Relaxed surfaces of Ni2Pt (P2/m)

Miller indices refer to the conventional cell with roughly a = 4.4 Å, b = 2.6 Å, c = 6.3 Å, beta = 87.5°. A slab's termination, or an adsorbate's site, needn't be the most stable one. Unless it was free, the lattice is the bulk crystal's, which may come from another functional.

A (001) slab (8 Ni and 4 Pt atoms, net moment 7.3 μB), relaxed in RPBE:
12
Lattice="2.6962 0 0 0 4.505 0 0 0 24.8407" pbc="T T F"
Pt 1.348 0.737 7.112
Ni 0 2.988 7.185
Ni 0 0.008 9.209
Ni 1.348 2.249 9.222
Ni 0 1.542 11.293
Pt 1.348 3.775 11.304
Pt 1.348 0.933 13.537
Ni 0 3.166 13.547
Ni 0 0.195 15.632
Ni 1.348 2.459 15.619
Ni 0 1.72 17.656
Pt 1.348 3.971 17.729

A (001) slab with H added as an adsorbate (1 H, 32 Ni and 16 Pt atoms, net moment 28.6 μB), relaxed in RPBE with the first 24 atoms held:
49
Lattice="5.3923 4.505 0 -5.3923 4.505 0 0 0 24.8407" pbc="T T F"
Ni -2.696 2.988 5.935
Ni 0 2.988 5.935
Ni 2.696 2.988 5.935
Pt -4.044 5.242 5.862
Pt -1.348 5.242 5.862
Pt 1.348 5.242 5.862
Pt 4.044 5.242 5.862
Ni 0 7.493 5.935
Ni 0 0.008 7.959
Ni -1.348 2.249 7.972
Ni 1.348 2.249 7.972
Ni -2.696 4.513 7.959
Ni 0 4.513 7.959
Ni 2.696 4.513 7.959
Ni -1.348 6.754 7.972
Ni 1.348 6.754 7.972
Ni 0 1.542 10.043
Ni -2.696 6.047 10.043
Ni 0 6.047 10.043
Ni 2.696 6.047 10.043
Pt -4.044 3.775 10.054
Pt -1.348 3.775 10.054
Pt 1.348 3.775 10.054
Pt 4.044 3.775 10.054
Ni -2.697 3.166 12.3
Ni 0.001 3.166 12.3
Ni 2.698 3.166 12.301
Pt -4.046 5.438 12.287
Pt -1.348 5.438 12.282
Pt 1.349 5.438 12.287
Pt 4.044 5.438 12.292
Ni -0.002 7.671 12.301
Ni -0.003 0.19 14.387
Ni 1.339 2.45 14.372
Ni -1.348 2.458 14.373
Ni -2.697 4.702 14.374
Ni 0.001 4.702 14.374
Ni 2.699 4.695 14.387
Ni -1.348 6.96 14.375
Ni 1.357 6.955 14.372
Ni 0.002 1.731 16.443
Ni -2.703 6.227 16.4
Ni 0.006 6.227 16.4
Ni 2.695 6.236 16.443
Pt 4.044 3.944 16.524
Pt -4.029 3.964 16.47
Pt -1.348 3.999 16.475
Pt 1.333 3.964 16.47
H 4.044 5.528 17.336

A (001) slab with H added as an adsorbate (1 H, 32 Ni and 16 Pt atoms, net moment 28.5 μB), relaxed in RPBE with the first 24 atoms held:
49
Lattice="5.3923 4.505 0 -5.3923 4.505 0 0 0 24.8407" pbc="T T F"
Ni -2.696 2.988 5.935
Ni 0 2.988 5.935
Ni 2.696 2.988 5.935
Pt -4.044 5.242 5.862
Pt -1.348 5.242 5.862
Pt 1.348 5.242 5.862
Pt 4.044 5.242 5.862
Ni 0 7.493 5.935
Ni 0 0.008 7.959
Ni -1.348 2.249 7.972
Ni 1.348 2.249 7.972
Ni -2.696 4.513 7.959
Ni 0 4.513 7.959
Ni 2.696 4.513 7.959
Ni -1.348 6.754 7.972
Ni 1.348 6.754 7.972
Ni 0 1.542 10.043
Ni -2.696 6.047 10.043
Ni 0 6.047 10.043
Ni 2.696 6.047 10.043
Pt -4.044 3.775 10.054
Pt -1.348 3.775 10.054
Pt 1.348 3.775 10.054
Pt 4.044 3.775 10.054
Ni -2.697 3.165 12.297
Ni -0.001 3.167 12.302
Ni 2.697 3.167 12.302
Pt -4.044 5.437 12.29
Pt -1.349 5.438 12.285
Pt 1.348 5.437 12.286
Pt 4.045 5.438 12.285
Ni 0 7.67 12.297
Ni 0 0.195 14.379
Ni -1.342 2.449 14.371
Ni 1.348 2.458 14.37
Ni -2.696 4.7 14.379
Ni 0.005 4.697 14.38
Ni 2.691 4.697 14.38
Ni -1.355 6.954 14.371
Ni 1.348 6.954 14.368
Ni 0.001 1.7 16.446
Ni -2.697 6.205 16.446
Ni -0.003 6.213 16.403
Ni 2.7 6.213 16.403
Pt -4.044 3.937 16.474
Pt -1.362 3.97 16.467
Pt 1.348 3.983 16.525
Pt 4.058 3.97 16.467
H 1.348 2.404 17.344

A (001) slab with O added as an adsorbate (32 Ni, 1 O and 16 Pt atoms, net moment 29 μB), relaxed in RPBE with the first 24 atoms held:
49
Lattice="5.3923 4.505 0 -5.3923 4.505 0 0 0 24.8407" pbc="T T F"
Ni -2.696 2.988 5.935
Ni 0 2.988 5.935
Ni 2.696 2.988 5.935
Pt -4.044 5.242 5.862
Pt -1.348 5.242 5.862
Pt 1.348 5.242 5.862
Pt 4.044 5.242 5.862
Ni 0 7.493 5.935
Ni 0 0.008 7.959
Ni -1.348 2.249 7.972
Ni 1.348 2.249 7.972
Ni -2.696 4.513 7.959
Ni 0 4.513 7.959
Ni 2.696 4.513 7.959
Ni -1.348 6.754 7.972
Ni 1.348 6.754 7.972
Ni 0 1.542 10.043
Ni -2.696 6.047 10.043
Ni 0 6.047 10.043
Ni 2.696 6.047 10.043
Pt -4.044 3.775 10.054
Pt -1.348 3.775 10.054
Pt 1.348 3.775 10.054
Pt 4.044 3.775 10.054
Ni -2.697 3.173 12.302
Ni 0.001 3.173 12.302
Ni 2.701 3.169 12.303
Pt -4.048 5.445 12.288
Pt -1.348 5.443 12.274
Pt 1.352 5.445 12.288
Pt 4.044 5.442 12.294
Ni -0.005 7.674 12.303
Ni -0.007 0.197 14.389
Ni 1.309 2.45 14.386
Ni -1.348 2.464 14.379
Ni -2.699 4.719 14.361
Ni 0.003 4.719 14.361
Ni 2.704 4.702 14.389
Ni -1.348 6.981 14.383
Ni 1.387 6.955 14.386
Ni -2.71 6.253 16.377
Ni 0.014 6.253 16.377
Ni 0.007 1.756 16.534
Pt 4.044 3.904 16.547
Pt -4.013 3.98 16.457
Pt 1.317 3.98 16.457
Pt -1.348 4.062 16.456
Ni 2.689 6.261 16.534
O -1.348 1.135 17.654

A (001) slab with O added as an adsorbate (32 Ni, 1 O and 16 Pt atoms, net moment 29.2 μB), relaxed in RPBE with the first 24 atoms held:
49
Lattice="5.3923 4.505 0 -5.3923 4.505 0 0 0 24.8407" pbc="T T F"
Ni -2.696 2.988 5.935
Ni 0 2.988 5.935
Ni 2.696 2.988 5.935
Pt -4.044 5.242 5.862
Pt -1.348 5.242 5.862
Pt 1.348 5.242 5.862
Pt 4.044 5.242 5.862
Ni 0 7.493 5.935
Ni 0 0.008 7.959
Ni -1.348 2.249 7.972
Ni 1.348 2.249 7.972
Ni -2.696 4.513 7.959
Ni 0 4.513 7.959
Ni 2.696 4.513 7.959
Ni -1.348 6.754 7.972
Ni 1.348 6.754 7.972
Ni 0 1.542 10.043
Ni -2.696 6.047 10.043
Ni 0 6.047 10.043
Ni 2.696 6.047 10.043
Pt -4.044 3.775 10.054
Pt -1.348 3.775 10.054
Pt 1.348 3.775 10.054
Pt 4.044 3.775 10.054
Ni -2.698 3.174 12.303
Ni 0.002 3.174 12.303
Ni 2.695 3.17 12.295
Pt -4.045 5.444 12.289
Pt -1.348 5.444 12.281
Pt 1.349 5.444 12.289
Pt 4.044 5.439 12.292
Ni 0.002 7.675 12.295
Ni 0.002 0.218 14.38
Ni 1.323 2.447 14.385
Ni -1.348 2.475 14.36
Ni -2.673 4.707 14.383
Ni -0.023 4.707 14.383
Ni 2.694 4.723 14.38
Ni -1.348 6.969 14.354
Ni 1.373 6.952 14.385
Ni -2.702 6.227 16.388
Ni 0.006 6.227 16.388
Ni 0.008 1.707 16.536
Pt 4.044 3.919 16.455
Pt -4.066 3.987 16.452
Pt 1.37 3.987 16.452
Ni 2.688 6.212 16.536
Pt -1.348 4.054 16.553
O -1.348 2.32 17.67
